Relaxed structures from a DFT study of Ta (Im-3m); in shear on (112) along [-1-11]

They can include metastable forms, forms that only their symmetry keeps from distorting, and reference structures, such as a clean host or a free molecule. Many lattices were held, and may come from another functional.

The crystal (Ta), relaxed in r2SCAN with its shear strain held at 1.4% and its other strains free:
{"group": "C2/m", "cell": {"a": 3.327, "b": 4.666, "c": 2.851, "beta": 125.5}, "sites": [["Ta", "2a", 0, 0, 0]]}

The crystal (Ta), relaxed in r2SCAN with its shear strain held at 3.5% and its other strains free:
{"group": "C2/m", "cell": {"a": 3.365, "b": 4.66, "c": 2.838, "beta": 125.88}, "sites": [["Ta", "2a", 0, 0, 0]]}

The crystal (Ta), relaxed in r2SCAN with its shear strain held at 7% and its other strains free:
{"group": "C2/m", "cell": {"a": 3.426, "b": 4.658, "c": 2.818, "beta": 126.62}, "sites": [["Ta", "2a", 0, 0, 0]]}

The crystal (Ta), relaxed in r2SCAN with its shear strain held at 10.5% and its other strains free:
{"group": "C2/m", "cell": {"a": 3.489, "b": 4.661, "c": 2.801, "beta": 127.45}, "sites": [["Ta", "2a", 0, 0, 0]]}

The crystal (Ta), relaxed in r2SCAN with its shear strain held at 14% and its other strains free:
{"group": "C2/m", "cell": {"a": 3.542, "b": 4.69, "c": 2.776, "beta": 128.24}, "sites": [["Ta", "2a", 0, 0, 0]]}

The crystal (Ta), relaxed in r2SCAN with its shear strain held at 17.5% and its other strains free:
{"group": "C2/m", "cell": {"a": 3.602, "b": 4.71, "c": 2.761, "beta": 129.17}, "sites": [["Ta", "2a", 0, 0, 0]]}

The crystal (Ta), relaxed in r2SCAN with its shear strain held at 21% and its other strains free:
{"group": "C2/m", "cell": {"a": 3.666, "b": 4.728, "c": 2.754, "beta": 130.27}, "sites": [["Ta", "2a", 0, 0, 0]]}

The crystal (Ta), relaxed in r2SCAN with its shear strain held at 24.5% and its other strains free:
{"group": "C2/m", "cell": {"a": 3.732, "b": 4.742, "c": 2.751, "beta": 131.38}, "sites": [["Ta", "2a", 0, 0, 0]]}

The crystal (Ta), relaxed in r2SCAN with its shear strain held at 19.11% and its other strains free:
{"group": "C2/m", "cell": {"a": 3.631, "b": 4.718, "c": 2.757, "beta": 129.66}, "sites": [["Ta", "2a", 0, 0, 0]]}

The crystal (Ta), relaxed in PBEsol with its shear strain held at 1.4% and its other strains free:
{"group": "C2/m", "cell": {"a": 3.304, "b": 4.635, "c": 2.831, "beta": 125.49}, "sites": [["Ta", "2a", 0, 0, 0]]}

The crystal (Ta), relaxed in PBEsol with its shear strain held at 3.5% and its other strains free:
{"group": "C2/m", "cell": {"a": 3.34, "b": 4.632, "c": 2.816, "beta": 125.86}, "sites": [["Ta", "2a", 0, 0, 0]]}

The crystal (Ta), relaxed in PBEsol with its shear strain held at 7% and its other strains free:
{"group": "C2/m", "cell": {"a": 3.399, "b": 4.633, "c": 2.794, "beta": 126.54}, "sites": [["Ta", "2a", 0, 0, 0]]}

The crystal (Ta), relaxed in PBEsol with its shear strain held at 10.5% and its other strains free:
{"group": "C2/m", "cell": {"a": 3.458, "b": 4.642, "c": 2.773, "beta": 127.3}, "sites": [["Ta", "2a", 0, 0, 0]]}

The crystal (Ta), relaxed in PBEsol with its shear strain held at 14% and its other strains free:
{"group": "C2/m", "cell": {"a": 3.515, "b": 4.663, "c": 2.754, "beta": 128.18}, "sites": [["Ta", "2a", 0, 0, 0]]}

The crystal (Ta), relaxed in PBEsol with its shear strain held at 17.5% and its other strains free:
{"group": "C2/m", "cell": {"a": 3.578, "b": 4.679, "c": 2.745, "beta": 129.29}, "sites": [["Ta", "2a", 0, 0, 0]]}

The crystal (Ta), relaxed in PBEsol with its shear strain held at 21% and its other strains free:
{"group": "C2/m", "cell": {"a": 3.641, "b": 4.701, "c": 2.74, "beta": 130.49}, "sites": [["Ta", "2a", 0, 0, 0]]}

The crystal (Ta), relaxed in PBEsol with its shear strain held at 24.5% and its other strains free:
{"group": "C2/m", "cell": {"a": 3.706, "b": 4.718, "c": 2.741, "beta": 131.73}, "sites": [["Ta", "2a", 0, 0, 0]]}

The crystal (Ta), relaxed in PBEsol with its shear strain held at 22.75% and its other strains free:
{"group": "C2/m", "cell": {"a": 3.674, "b": 4.709, "c": 2.74, "beta": 131.09}, "sites": [["Ta", "2a", 0, 0, 0]]}

The crystal (Ta), relaxed in PBEsol with its shear strain held at 19.65% and its other strains free:
{"group": "C2/m", "cell": {"a": 3.617, "b": 4.692, "c": 2.742, "beta": 130.02}, "sites": [["Ta", "2a", 0, 0, 0]]}

The crystal (Ta), relaxed in RPBE with its shear strain held at 1.4% and its other strains free:
{"group": "C2/m", "cell": {"a": 3.363, "b": 4.714, "c": 2.881, "beta": 125.51}, "sites": [["Ta", "2a", 0, 0, 0]]}

The crystal (Ta), relaxed in RPBE with its shear strain held at 3.5% and its other strains free:
{"group": "C2/m", "cell": {"a": 3.401, "b": 4.706, "c": 2.869, "beta": 125.9}, "sites": [["Ta", "2a", 0, 0, 0]]}

The crystal (Ta), relaxed in RPBE with its shear strain held at 7% and its other strains free:
{"group": "C2/m", "cell": {"a": 3.464, "b": 4.7, "c": 2.85, "beta": 126.65}, "sites": [["Ta", "2a", 0, 0, 0]]}

The crystal (Ta), relaxed in RPBE with its shear strain held at 10.5% and its other strains free:
{"group": "C2/m", "cell": {"a": 3.53, "b": 4.698, "c": 2.835, "beta": 127.5}, "sites": [["Ta", "2a", 0, 0, 0]]}

The crystal (Ta), relaxed in RPBE with its shear strain held at 14% and its other strains free:
{"group": "C2/m", "cell": {"a": 3.591, "b": 4.711, "c": 2.819, "beta": 128.4}, "sites": [["Ta", "2a", 0, 0, 0]]}

The crystal (Ta), relaxed in RPBE with its shear strain held at 17.5% and its other strains free:
{"group": "C2/m", "cell": {"a": 3.652, "b": 4.732, "c": 2.804, "beta": 129.34}, "sites": [["Ta", "2a", 0, 0, 0]]}

The crystal (Ta), relaxed in RPBE with its shear strain held at 21% and its other strains free:
{"group": "C2/m", "cell": {"a": 3.715, "b": 4.752, "c": 2.796, "beta": 130.42}, "sites": [["Ta", "2a", 0, 0, 0]]}

The crystal (Ta), relaxed in RPBE with its shear strain held at 24.5% and its other strains free:
{"group": "C2/m", "cell": {"a": 3.781, "b": 4.766, "c": 2.794, "beta": 131.57}, "sites": [["Ta", "2a", 0, 0, 0]]}

The crystal (Ta), relaxed in RPBE with its shear strain held at 19.11% and its other strains free:
{"group": "C2/m", "cell": {"a": 3.681, "b": 4.741, "c": 2.8, "beta": 129.82}, "sites": [["Ta", "2a", 0, 0, 0]]}
